Relaxed structures from a DFT study of O at the Σ3 (111)[1-10] symmetric tilt grain boundary in fcc Al

They can include metastable forms and reference structures, such as a clean host or a free molecule. Learned potentials proposed many of the starting structures, and made any amorphous part.

A periodic cell (144 Al and 1 O atoms), relaxed in r2SCAN with the first 12 atoms held:
145
Lattice="8.4739 4.8924 0 -8.4739 4.8924 0 0 0 27.7267" pbc="T T T"
Al -2.119 1.224 0
Al 0.706 1.223 0
Al -6.356 3.67 0
Al -3.531 3.669 0
Al -0.706 3.669 0
Al 2.118 3.669 0
Al 4.943 3.669 0
Al -4.943 6.116 0
Al -2.118 6.116 0
Al 0.706 6.116 0
Al 3.531 6.116 0
Al -0.706 8.562 0
Al -0.704 0.409 2.319
Al -4.942 2.856 2.318
Al -2.114 2.855 2.32
Al 0.71 2.854 2.318
Al 3.532 2.855 2.319
Al -6.353 5.304 2.318
Al -3.53 5.301 2.317
Al -0.703 5.301 2.318
Al 2.119 5.301 2.317
Al 4.945 5.3 2.318
Al -2.117 7.749 2.318
Al 0.709 7.75 2.32
Al -3.523 2.044 4.616
Al -0.698 2.043 4.618
Al 2.128 2.044 4.618
Al -7.76 4.49 4.618
Al -4.937 4.492 4.614
Al -2.111 4.49 4.614
Al 0.715 4.487 4.614
Al 3.54 4.488 4.614
Al 6.366 4.491 4.613
Al -3.523 6.938 4.614
Al -0.698 6.936 4.616
Al 2.126 6.935 4.614
Al -2.11 1.231 6.923
Al 0.712 1.227 6.928
Al -6.349 3.672 6.921
Al -3.527 3.676 6.916
Al -0.701 3.674 6.921
Al 2.131 3.674 6.923
Al 4.956 3.677 6.917
Al -4.933 6.124 6.923
Al -2.109 6.123 6.919
Al 0.714 6.116 6.916
Al 3.542 6.121 6.919
Al -0.695 8.566 6.923
Al -0.707 0.407 9.226
Al -4.94 2.854 9.229
Al -2.132 2.871 9.215
Al 0.712 2.871 9.226
Al 3.563 2.873 9.215
Al -6.339 5.297 9.226
Al -3.522 5.313 9.229
Al -0.705 5.303 9.229
Al 2.134 5.302 9.229
Al 4.953 5.312 9.227
Al -2.104 7.75 9.227
Al 0.714 7.726 9.215
Al -3.543 2.057 11.543
Al -0.799 2.105 11.502
Al 2.238 2.108 11.508
Al -4.923 4.488 11.534
Al -2.127 4.51 11.543
Al 0.718 4.501 11.534
Al 3.568 4.51 11.542
Al 6.366 4.492 11.535
Al -0.697 6.912 11.543
Al 2.135 6.911 11.543
Al -3.491 6.951 11.542
Al 0.717 9.265 11.502
O 0.72 1.232 12.152
Al -2.123 1.229 13.892
Al -6.327 3.666 13.893
Al -3.519 3.681 13.881
Al -0.696 3.696 13.893
Al 2.142 3.696 13.893
Al 4.963 3.681 13.885
Al -4.909 6.123 13.893
Al -2.104 6.127 13.877
Al 0.722 6.12 13.881
Al 3.547 6.123 13.877
Al -0.704 8.556 13.892
Al 0.726 1.235 14.018
Al -3.513 2.046 16.208
Al -0.702 2.052 16.24
Al 2.145 2.054 16.241
Al -7.754 4.482 16.24
Al -4.922 4.491 16.212
Al -2.104 4.493 16.206
Al 0.721 4.5 16.212
Al 3.544 4.491 16.207
Al 6.362 4.489 16.215
Al -3.519 6.939 16.207
Al -0.691 6.943 16.208
Al 2.133 6.94 16.206
Al -0.696 0.414 18.517
Al -4.933 2.86 18.509
Al -2.113 2.864 18.518
Al 0.719 2.864 18.517
Al 3.547 2.864 18.516
Al -6.34 5.306 18.517
Al -3.52 5.308 18.51
Al -0.696 5.306 18.509
Al 2.13 5.307 18.51
Al 4.954 5.308 18.511
Al 0.718 7.747 18.518
Al -2.106 7.752 18.511
Al -2.11 1.229 20.816
Al 0.715 1.228 20.813
Al -6.347 3.675 20.815
Al -3.524 3.676 20.816
Al -0.698 3.674 20.815
Al 2.129 3.675 20.814
Al 4.953 3.675 20.816
Al -4.934 6.122 20.814
Al -2.108 6.121 20.816
Al 0.715 6.119 20.816
Al 3.54 6.122 20.816
Al -0.697 8.567 20.816
Al -3.525 2.043 23.118
Al -0.7 2.042 23.116
Al 2.125 2.043 23.116
Al -7.762 4.489 23.116
Al -4.938 4.489 23.117
Al -2.112 4.489 23.117
Al 0.712 4.488 23.117
Al 3.537 4.486 23.118
Al 6.363 4.489 23.117
Al -3.527 6.936 23.118
Al -0.699 6.934 23.118
Al 2.125 6.934 23.117
Al -0.704 0.409 25.411
Al -4.939 2.854 25.411
Al -2.116 2.856 25.411
Al 0.707 2.855 25.413
Al 3.533 2.856 25.411
Al -6.354 5.301 25.413
Al -3.529 5.303 25.413
Al -0.704 5.303 25.411
Al 2.122 5.3 25.413
Al 4.945 5.303 25.411
Al -2.116 7.747 25.411
Al 0.709 7.747 25.411

A periodic cell (144 Al and 1 O atoms), relaxed in r2SCAN with the first 12 atoms held:
145
Lattice="8.4739 4.8924 0 -8.4739 4.8924 0 0 0 27.7267" pbc="T T T"
Al -2.119 1.224 0
Al 0.706 1.223 0
Al -6.356 3.67 0
Al -3.531 3.669 0
Al -0.706 3.669 0
Al 2.118 3.669 0
Al 4.943 3.669 0
Al -4.943 6.116 0
Al -2.118 6.116 0
Al 0.706 6.116 0
Al 3.531 6.116 0
Al -0.706 8.562 0
Al -0.705 0.409 2.318
Al -4.941 2.855 2.319
Al -2.116 2.855 2.318
Al 0.708 2.855 2.317
Al 3.536 2.856 2.317
Al -6.353 5.302 2.318
Al -3.528 5.3 2.32
Al -0.703 5.301 2.318
Al 2.123 5.304 2.317
Al 4.946 5.301 2.319
Al -2.116 7.748 2.319
Al 0.708 7.748 2.32
Al -3.521 2.042 4.614
Al -0.697 2.044 4.616
Al 2.128 2.044 4.612
Al -7.761 4.489 4.619
Al -4.934 4.486 4.615
Al -2.111 4.488 4.619
Al 0.716 4.49 4.612
Al 3.54 4.49 4.612
Al 6.363 4.491 4.614
Al -3.523 6.937 4.614
Al -0.701 6.938 4.615
Al 2.128 6.934 4.614
Al -2.101 1.233 6.914
Al 0.717 1.229 6.924
Al -6.346 3.671 6.925
Al -3.522 3.671 6.923
Al -0.696 3.675 6.924
Al 2.124 3.672 6.919
Al 4.954 3.674 6.916
Al -4.936 6.114 6.914
Al -2.112 6.122 6.925
Al 0.708 6.122 6.914
Al 3.54 6.123 6.916
Al -0.7 8.568 6.923
Al -0.692 0.417 9.23
Al 3.536 2.839 9.2
Al -4.932 2.852 9.238
Al -2.103 2.861 9.23
Al 0.721 2.862 9.241
Al -6.346 5.298 9.231
Al -3.523 5.298 9.231
Al -0.703 5.309 9.231
Al 2.108 5.312 9.2
Al 4.969 5.315 9.199
Al -2.114 7.757 9.238
Al 0.709 7.754 9.231
Al 3.543 4.492 11.371
Al -3.513 2.035 11.541
Al -0.689 2.048 11.539
Al 2.145 2.049 11.541
Al -7.754 4.494 11.536
Al -4.929 4.488 11.538
Al -2.103 4.492 11.536
Al 0.728 4.502 11.541
Al 6.362 4.501 11.541
Al -3.529 6.944 11.542
Al -0.696 6.941 11.538
Al 2.131 6.926 11.542
Al 1.982 3.591 13.836
Al 5.107 3.599 13.841
Al 3.552 6.293 13.841
Al -2.08 1.245 13.871
Al 0.692 1.204 13.873
Al -6.348 3.714 13.874
Al -3.506 3.717 13.873
Al -0.73 3.667 13.873
Al -4.928 6.094 13.87
Al -2.076 6.1 13.874
Al 0.694 6.14 13.87
Al -0.653 8.56 13.873
O 3.539 4.49 14.321
Al -0.7 2.042 16.209
Al 2.118 2.04 16.204
Al -3.521 2.057 16.205
Al -7.758 4.494 16.204
Al -4.932 4.501 16.208
Al -2.106 4.49 16.204
Al 0.707 4.484 16.204
Al 6.376 4.485 16.205
Al -3.508 6.936 16.205
Al -0.686 6.933 16.208
Al 2.134 6.949 16.205
Al 3.546 4.494 16.251
Al -0.7 0.414 18.508
Al -4.932 2.864 18.507
Al -2.11 2.857 18.508
Al 0.711 2.857 18.509
Al 3.54 2.858 18.518
Al -6.345 5.307 18.508
Al -3.522 5.308 18.506
Al -0.695 5.307 18.508
Al 2.126 5.307 18.518
Al 4.956 5.308 18.519
Al -2.105 7.751 18.507
Al 0.717 7.751 18.506
Al -2.111 1.228 20.81
Al 0.714 1.226 20.811
Al -6.348 3.673 20.81
Al -3.524 3.673 20.81
Al -0.7 3.675 20.811
Al 2.123 3.672 20.816
Al 4.952 3.675 20.816
Al -4.936 6.117 20.812
Al -2.112 6.121 20.809
Al 0.711 6.122 20.812
Al 3.54 6.121 20.816
Al -0.7 8.567 20.81
Al -3.525 2.041 23.114
Al -0.7 2.043 23.115
Al 2.123 2.041 23.115
Al -7.764 4.487 23.115
Al -4.941 4.485 23.116
Al -2.115 4.488 23.115
Al 0.71 4.488 23.115
Al 3.534 4.487 23.117
Al 6.36 4.489 23.114
Al -3.53 6.934 23.114
Al -0.705 6.934 23.116
Al 2.121 6.931 23.114
Al -0.708 0.409 25.411
Al -4.944 2.854 25.41
Al -2.118 2.852 25.411
Al 0.707 2.855 25.41
Al 3.53 2.855 25.41
Al -6.355 5.3 25.412
Al -3.531 5.301 25.41
Al -0.706 5.301 25.412
Al 2.119 5.3 25.411
Al 4.943 5.301 25.409
Al -2.119 7.747 25.41
Al 0.706 7.747 25.41

A periodic cell (144 Al and 1 O atoms), relaxed in r2SCAN with the first 12 atoms held:
145
Lattice="8.4739 4.8924 0 -8.4739 4.8924 0 0 0 27.7267" pbc="T T T"
Al -2.119 1.224 0
Al 0.706 1.223 0
Al -6.356 3.67 0
Al -3.531 3.669 0
Al -0.706 3.669 0
Al 2.118 3.669 0
Al 4.943 3.669 0
Al -4.943 6.116 0
Al -2.118 6.116 0
Al 0.706 6.116 0
Al 3.531 6.116 0
Al -0.706 8.562 0
Al -0.703 0.41 2.32
Al -4.94 2.856 2.323
Al -2.115 2.858 2.318
Al 0.709 2.856 2.318
Al 3.536 2.855 2.318
Al -6.353 5.302 2.323
Al -3.526 5.303 2.322
Al -0.704 5.303 2.318
Al 2.122 5.302 2.32
Al 4.946 5.302 2.317
Al -2.115 7.747 2.318
Al 0.711 7.749 2.317
Al -3.524 2.04 4.617
Al -0.703 2.047 4.612
Al 2.123 2.044 4.617
Al -7.76 4.493 4.619
Al -4.936 4.489 4.624
Al -2.108 4.495 4.618
Al 0.715 4.492 4.614
Al 3.539 4.484 4.612
Al 6.366 4.489 4.614
Al -3.517 6.935 4.618
Al -0.693 6.939 4.612
Al 2.129 6.934 4.619
Al -2.112 1.221 6.924
Al 0.695 1.239 6.914
Al -3.51 3.663 6.92
Al -0.694 3.68 6.924
Al 2.12 3.676 6.924
Al 4.958 3.674 6.924
Al -4.938 6.137 6.921
Al -2.089 6.133 6.913
Al 0.718 6.117 6.923
Al 3.539 6.098 6.914
Al -0.699 8.571 6.923
Al 2.114 8.559 6.922
Al -0.726 0.423 9.248
Al -2.104 2.853 9.239
Al 0.69 2.878 9.249
Al 3.537 2.867 9.239
Al -0.667 5.316 9.247
Al 2.122 5.275 9.248
Al 4.956 5.274 9.249
Al -6.461 5.366 9.209
Al -3.406 5.372 9.211
Al 3.535 7.622 9.209
Al 0.711 7.749 9.241
Al -2.085 7.772 9.247
O -4.932 4.491 9.812
Al -0.705 2.053 11.564
Al 2.117 2.056 11.571
Al -7.771 4.5 11.571
Al -2.088 4.503 11.571
Al 0.718 4.493 11.563
Al 3.544 4.479 11.563
Al 6.369 4.49 11.563
Al -3.5 6.948 11.571
Al -0.68 6.946 11.567
Al 2.13 6.92 11.572
Al 4.957 6.92 11.571
Al -4.928 4.494 11.686
Al -2.104 1.23 13.896
Al 0.716 1.236 13.9
Al -6.347 3.674 13.924
Al -3.506 3.676 13.92
Al -0.691 3.68 13.897
Al 2.131 3.678 13.896
Al 4.96 3.676 13.897
Al -4.925 6.134 13.92
Al -2.096 6.128 13.901
Al 0.723 6.126 13.898
Al 3.547 6.118 13.9
Al -0.689 8.571 13.898
Al -3.516 2.043 16.224
Al -0.694 2.049 16.216
Al 2.13 2.049 16.224
Al -7.757 4.495 16.224
Al -4.929 4.493 16.228
Al -2.099 4.494 16.222
Al 0.721 4.493 16.217
Al 3.546 4.49 16.216
Al 6.37 4.493 16.217
Al -3.513 6.943 16.223
Al -0.687 6.942 16.217
Al 2.133 6.935 16.224
Al -0.695 0.415 18.515
Al -4.933 2.858 18.516
Al -2.107 2.859 18.514
Al 0.718 2.86 18.515
Al 3.541 2.861 18.514
Al -6.347 5.307 18.516
Al -3.52 5.306 18.514
Al -0.697 5.309 18.513
Al 2.131 5.306 18.515
Al 4.955 5.307 18.515
Al -2.106 7.75 18.513
Al 0.716 7.752 18.515
Al -2.11 1.228 20.817
Al 0.715 1.228 20.817
Al -6.347 3.674 20.816
Al -3.524 3.674 20.816
Al -0.698 3.676 20.816
Al 2.127 3.675 20.817
Al 4.953 3.672 20.816
Al -4.936 6.119 20.816
Al -2.11 6.12 20.816
Al 0.717 6.121 20.817
Al 3.539 6.121 20.817
Al -0.696 8.568 20.817
Al -3.526 2.042 23.117
Al -0.701 2.04 23.118
Al 2.124 2.041 23.117
Al -7.763 4.487 23.118
Al -4.939 4.487 23.119
Al -2.114 4.487 23.117
Al 0.711 4.489 23.119
Al 3.535 4.488 23.118
Al 6.361 4.487 23.119
Al -3.526 6.934 23.117
Al -0.701 6.934 23.116
Al 2.123 6.934 23.118
Al -0.705 0.409 25.41
Al -4.94 2.854 25.412
Al -2.117 2.855 25.413
Al 0.707 2.855 25.412
Al 3.532 2.855 25.413
Al -6.354 5.303 25.412
Al -3.53 5.3 25.415
Al -0.706 5.301 25.412
Al 2.121 5.301 25.41
Al 4.944 5.301 25.412
Al -2.117 7.747 25.412
Al 0.708 7.747 25.411

A periodic cell (144 Al and 1 O atoms), relaxed in r2SCAN with the first 12 atoms held:
145
Lattice="8.4739 4.8924 0 -8.4739 4.8924 0 0 0 27.7267" pbc="T T T"
Al -2.119 1.224 0
Al 0.706 1.223 0
Al -6.356 3.67 0
Al -3.531 3.669 0
Al -0.706 3.669 0
Al 2.118 3.669 0
Al 4.943 3.669 0
Al -4.943 6.116 0
Al -2.118 6.116 0
Al 0.706 6.116 0
Al 3.531 6.116 0
Al -0.706 8.562 0
Al -0.705 0.41 2.318
Al -4.941 2.856 2.318
Al -2.119 2.857 2.318
Al 0.709 2.855 2.318
Al 3.535 2.855 2.319
Al -6.353 5.302 2.318
Al -3.528 5.304 2.319
Al -0.706 5.3 2.317
Al 2.121 5.298 2.318
Al 4.943 5.3 2.317
Al -2.116 7.748 2.321
Al 0.708 7.747 2.319
Al -3.523 2.043 4.618
Al -0.703 2.044 4.611
Al 2.128 2.045 4.608
Al -7.762 4.489 4.611
Al -4.933 4.49 4.608
Al -2.111 4.493 4.617
Al 0.714 4.49 4.618
Al 3.541 4.487 4.617
Al 6.363 4.493 4.619
Al -3.517 6.939 4.613
Al -0.696 6.934 4.619
Al 2.124 6.931 4.611
Al -2.106 1.226 6.928
Al 0.702 1.233 6.899
Al -3.513 3.669 6.924
Al -0.696 3.676 6.929
Al 2.127 3.686 6.924
Al 4.949 3.672 6.926
Al -4.926 6.126 6.898
Al -2.113 6.12 6.926
Al 0.715 6.125 6.928
Al 3.541 6.121 6.929
Al -0.706 8.562 6.92
Al 2.125 8.554 6.899
Al -6.35 5.303 9.103
Al -4.921 2.848 9.235
Al -2.1 2.853 9.244
Al 0.712 2.876 9.235
Al 3.542 2.878 9.235
Al -3.504 5.298 9.235
Al -0.697 5.308 9.248
Al 2.127 5.317 9.244
Al 4.954 5.305 9.248
Al 7.758 5.295 9.235
Al -2.122 7.745 9.24
Al 0.697 7.741 9.235
O -6.345 5.306 10.964
Al -3.494 2.028 11.56
Al -0.698 2.051 11.569
Al 2.134 2.168 11.603
Al -4.823 4.433 11.604
Al -2.078 4.482 11.561
Al 0.715 4.522 11.56
Al 3.548 4.521 11.561
Al 6.34 4.482 11.562
Al -3.514 6.941 11.567
Al -0.716 6.919 11.562
Al 2.133 6.931 11.569
Al 0.611 9.322 11.601
Al -2.105 1.224 13.901
Al 0.714 1.24 13.898
Al -6.337 3.669 13.898
Al -3.496 3.669 13.912
Al -0.685 3.685 13.9
Al 2.135 3.7 13.912
Al 4.954 3.682 13.901
Al -4.92 6.129 13.897
Al -2.102 6.119 13.901
Al 0.714 6.128 13.901
Al 3.555 6.127 13.9
Al -0.711 8.56 13.913
Al -3.515 2.046 16.223
Al -0.694 2.046 16.219
Al 2.136 2.049 16.211
Al -7.757 4.491 16.213
Al -4.925 4.495 16.211
Al -2.101 4.494 16.224
Al 0.72 4.495 16.223
Al 3.547 4.496 16.224
Al 6.366 4.492 16.225
Al -3.517 6.939 16.217
Al -0.695 6.937 16.225
Al 2.131 6.938 16.219
Al -0.693 0.413 18.515
Al -4.932 2.863 18.514
Al -2.106 2.86 18.516
Al 0.719 2.859 18.514
Al 3.541 2.859 18.513
Al -6.345 5.306 18.512
Al -3.521 5.306 18.513
Al -0.694 5.307 18.515
Al 2.13 5.308 18.516
Al 4.955 5.308 18.515
Al -2.109 7.752 18.517
Al 0.718 7.755 18.515
Al -2.108 1.229 20.817
Al 0.715 1.226 20.818
Al -6.348 3.675 20.818
Al -3.523 3.675 20.817
Al -0.694 3.675 20.817
Al 2.127 3.674 20.817
Al 4.952 3.674 20.817
Al -4.936 6.12 20.818
Al -2.11 6.121 20.817
Al 0.716 6.122 20.817
Al 3.541 6.123 20.817
Al -0.697 8.568 20.816
Al -3.525 2.042 23.118
Al -0.7 2.041 23.117
Al 2.121 2.042 23.117
Al -7.762 4.488 23.116
Al -4.939 4.486 23.117
Al -2.113 4.488 23.118
Al 0.712 4.489 23.118
Al 3.536 4.488 23.118
Al 6.362 4.488 23.119
Al -3.526 6.934 23.118
Al -0.701 6.935 23.119
Al 2.124 6.935 23.117
Al -0.705 0.41 25.412
Al -4.942 2.856 25.413
Al -2.117 2.856 25.412
Al 0.709 2.854 25.413
Al 3.535 2.856 25.412
Al -6.353 5.302 25.409
Al -3.528 5.303 25.412
Al -0.704 5.302 25.412
Al 2.121 5.301 25.412
Al 4.946 5.301 25.412
Al -2.116 7.748 25.412
Al 0.708 7.746 25.412

A periodic cell (143 Al and 1 O atoms), relaxed in r2SCAN with the first 12 atoms held:
144
Lattice="8.4739 4.8924 0 -8.4739 4.8924 0 0 0 27.7267" pbc="T T T"
Al -2.119 1.224 0
Al 0.706 1.223 0
Al -6.356 3.67 0
Al -3.531 3.669 0
Al -0.706 3.669 0
Al 2.118 3.669 0
Al 4.943 3.669 0
Al -4.943 6.116 0
Al -2.118 6.116 0
Al 0.706 6.116 0
Al 3.531 6.116 0
Al -0.706 8.562 0
Al -0.704 0.411 2.32
Al -4.941 2.858 2.319
Al -2.118 2.86 2.32
Al 0.709 2.857 2.32
Al 3.533 2.859 2.321
Al -6.353 5.305 2.323
Al -3.527 5.306 2.32
Al -0.705 5.306 2.322
Al 2.122 5.305 2.32
Al 4.947 5.304 2.321
Al -2.115 7.754 2.32
Al 0.707 7.751 2.32
Al -3.522 2.049 4.621
Al -0.698 2.049 4.62
Al 2.128 2.051 4.62
Al -7.761 4.496 4.618
Al -4.932 4.492 4.621
Al -2.113 4.494 4.616
Al 0.713 4.495 4.618
Al 3.537 4.495 4.62
Al 6.366 4.495 4.621
Al -3.523 6.942 4.614
Al -0.701 6.946 4.62
Al 2.125 6.941 4.618
Al -2.109 1.239 6.93
Al 0.717 1.235 6.923
Al -6.35 3.683 6.926
Al -3.526 3.693 6.943
Al -0.694 3.681 6.925
Al 2.129 3.68 6.938
Al 4.949 3.681 6.92
Al -4.935 6.124 6.922
Al -2.114 6.124 6.923
Al 0.711 6.124 6.921
Al 3.535 6.132 6.926
Al -0.701 8.573 6.94
Al -0.684 0.433 9.224
Al -4.942 2.881 9.237
Al -2.108 2.88 9.239
Al 0.706 2.871 9.232
Al 3.539 2.855 9.232
Al -6.34 5.316 9.235
Al -0.707 5.316 9.237
Al 2.11 5.323 9.225
Al 4.946 5.329 9.219
Al -2.114 7.744 9.232
Al 0.719 7.763 9.232
Al -3.526 5.351 9.283
Al 2.132 2.038 11.539
Al -3.52 2.075 11.534
Al -0.698 2.057 11.543
Al -7.743 4.494 11.54
Al -4.911 4.542 11.55
Al -2.129 4.542 11.55
Al 0.703 4.493 11.541
Al 3.473 4.485 11.492
Al 6.437 4.49 11.497
Al -0.692 6.926 11.54
Al 2.133 6.947 11.544
O 4.956 3.709 12.147
Al -2.098 1.247 13.886
Al 0.713 1.221 13.884
Al 4.96 3.616 13.942
Al -6.348 3.669 13.872
Al -3.518 3.685 13.877
Al -0.688 3.666 13.87
Al 2.11 3.66 13.89
Al -4.946 6.101 13.868
Al -2.087 6.104 13.869
Al 0.728 6.113 13.88
Al 3.539 6.139 13.887
Al -0.674 8.552 13.892
Al -3.517 2.047 16.203
Al -0.698 2.033 16.203
Al 2.125 2.026 16.202
Al -4.935 4.487 16.194
Al -2.1 4.486 16.192
Al 0.728 4.478 16.205
Al 3.547 4.48 16.204
Al 6.368 4.48 16.206
Al -3.517 6.916 16.217
Al -0.686 6.92 16.201
Al 2.134 6.928 16.203
Al 0.71 9.37 16.204
Al -0.696 0.404 18.503
Al -4.932 2.852 18.502
Al -2.109 2.852 18.503
Al 0.718 2.852 18.504
Al 3.541 2.85 18.504
Al -6.344 5.297 18.502
Al -3.521 5.293 18.508
Al -0.696 5.297 18.5
Al 2.129 5.297 18.506
Al 4.955 5.299 18.499
Al -2.105 7.743 18.504
Al 0.716 7.744 18.503
Al -2.111 1.221 20.805
Al 0.715 1.221 20.808
Al -6.347 3.669 20.81
Al -3.523 3.666 20.81
Al -0.698 3.669 20.81
Al 2.126 3.667 20.807
Al 4.951 3.667 20.802
Al -4.937 6.114 20.807
Al -2.111 6.114 20.806
Al 0.714 6.114 20.808
Al 3.539 6.114 20.808
Al -0.698 8.559 20.806
Al -3.527 2.036 23.112
Al -0.7 2.035 23.112
Al 2.126 2.038 23.113
Al -7.764 4.484 23.112
Al -4.936 4.483 23.112
Al -2.115 4.483 23.112
Al 0.711 4.484 23.112
Al 3.535 4.481 23.111
Al 6.36 4.483 23.111
Al -3.528 6.929 23.11
Al -0.702 6.929 23.113
Al 2.125 6.929 23.112
Al -0.704 0.406 25.41
Al -4.942 2.853 25.408
Al -2.116 2.851 25.41
Al 0.707 2.852 25.408
Al 3.533 2.852 25.408
Al -6.354 5.297 25.409
Al -3.529 5.299 25.41
Al -0.702 5.297 25.41
Al 2.119 5.299 25.41
Al 4.944 5.299 25.412
Al -2.117 7.743 25.411
Al 0.708 7.745 25.41

A periodic cell (143 Al and 1 O atoms), relaxed in r2SCAN with the first 12 atoms held:
144
Lattice="8.4739 4.8924 0 -8.4739 4.8924 0 0 0 27.7267" pbc="T T T"
Al -2.119 1.224 0
Al 0.706 1.223 0
Al -6.356 3.67 0
Al -3.531 3.669 0
Al -0.706 3.669 0
Al 2.118 3.669 0
Al 4.943 3.669 0
Al -4.943 6.116 0
Al -2.118 6.116 0
Al 0.706 6.116 0
Al 3.531 6.116 0
Al -0.706 8.562 0
Al -4.941 2.855 2.32
Al -2.118 2.854 2.321
Al 0.708 2.856 2.32
Al 3.533 2.857 2.321
Al -6.355 5.301 2.323
Al -3.527 5.301 2.321
Al -0.707 5.3 2.321
Al 2.119 5.301 2.321
Al 4.943 5.3 2.321
Al 7.768 5.298 2.32
Al -2.118 7.747 2.322
Al 0.705 7.748 2.32
Al -3.525 2.04 4.619
Al -0.702 2.041 4.617
Al 2.125 2.042 4.619
Al -7.763 4.488 4.621
Al -4.937 4.489 4.619
Al -2.115 4.49 4.623
Al 0.71 4.49 4.619
Al 3.537 4.486 4.623
Al 6.363 4.485 4.623
Al -3.523 6.935 4.619
Al -0.703 6.938 4.623
Al 2.122 6.934 4.617
Al -2.112 1.225 6.929
Al 0.71 1.227 6.929
Al -6.35 3.671 6.929
Al -3.527 3.675 6.929
Al -0.7 3.672 6.928
Al 2.125 3.67 6.93
Al 4.95 3.667 6.931
Al -4.937 6.119 6.92
Al -2.117 6.123 6.93
Al 0.711 6.12 6.929
Al 3.536 6.12 6.928
Al -0.705 8.562 6.936
Al -0.701 0.406 9.235
Al -4.936 2.864 9.24
Al -2.11 2.862 9.234
Al 0.718 2.856 9.24
Al 3.537 2.853 9.234
Al -6.355 5.301 9.226
Al -3.528 5.306 9.234
Al -0.694 5.3 9.233
Al 2.13 5.304 9.234
Al 4.949 5.311 9.233
Al 0.707 7.752 9.235
Al -2.128 7.741 9.259
Al -3.516 2.046 11.531
Al -0.695 2.043 11.54
Al 2.123 2.036 11.547
Al -7.741 4.501 11.537
Al -4.943 4.49 11.547
Al -2.102 4.489 11.536
Al 0.72 4.494 11.531
Al 3.542 4.497 11.536
Al 6.369 4.507 11.536
Al -0.68 6.932 11.536
Al 2.128 6.938 11.54
Al -3.58 6.903 11.598
O -3.476 6.963 13.432
Al -2.082 1.254 13.863
Al 0.771 1.251 13.863
Al -3.526 3.646 13.858
Al -6.299 3.712 13.863
Al -0.685 3.666 13.864
Al 2.1 3.686 13.858
Al 4.945 3.803 13.905
Al -2.002 6.051 13.905
Al 0.751 6.132 13.863
Al 3.538 6.135 13.864
Al -0.626 8.608 13.864
Al -3.513 2.034 16.185
Al -0.688 2.041 16.184
Al 2.164 2.041 16.151
Al -7.74 4.501 16.183
Al -4.919 4.524 16.151
Al -2.128 4.498 16.182
Al 0.711 4.503 16.185
Al 3.537 4.47 16.182
Al 6.376 4.48 16.179
Al 2.13 6.946 16.184
Al -0.701 6.952 16.179
Al -3.528 6.933 16.323
Al -0.687 0.416 18.492
Al -4.927 2.863 18.48
Al -2.103 2.856 18.49
Al 0.722 2.864 18.48
Al 3.531 2.87 18.529
Al -6.337 5.311 18.49
Al -3.517 5.293 18.529
Al -0.695 5.31 18.485
Al 2.128 5.313 18.49
Al 4.957 5.305 18.485
Al -2.092 7.762 18.51
Al 0.722 7.759 18.492
Al -2.107 1.23 20.798
Al 0.72 1.232 20.797
Al -6.341 3.677 20.797
Al -3.519 3.668 20.808
Al -0.694 3.677 20.798
Al 2.123 3.68 20.808
Al 4.955 3.677 20.803
Al -4.937 6.119 20.815
Al -2.106 6.122 20.803
Al 0.717 6.122 20.798
Al 3.543 6.123 20.798
Al -0.691 8.571 20.807
Al -3.526 2.042 23.11
Al -0.699 2.043 23.107
Al 2.126 2.043 23.112
Al -7.757 4.491 23.107
Al -4.936 4.489 23.112
Al -2.114 4.488 23.109
Al 0.711 4.488 23.11
Al 3.536 4.487 23.109
Al 6.364 4.488 23.112
Al -3.523 6.936 23.111
Al -0.699 6.938 23.112
Al 2.126 6.935 23.107
Al -0.704 0.409 25.408
Al -4.94 2.855 25.408
Al -2.114 2.855 25.407
Al 0.708 2.856 25.408
Al 3.532 2.854 25.409
Al -6.352 5.302 25.408
Al -3.53 5.301 25.409
Al -0.705 5.301 25.409
Al 2.122 5.304 25.407
Al 4.944 5.301 25.409
Al -2.117 7.748 25.408
Al 0.708 7.749 25.408
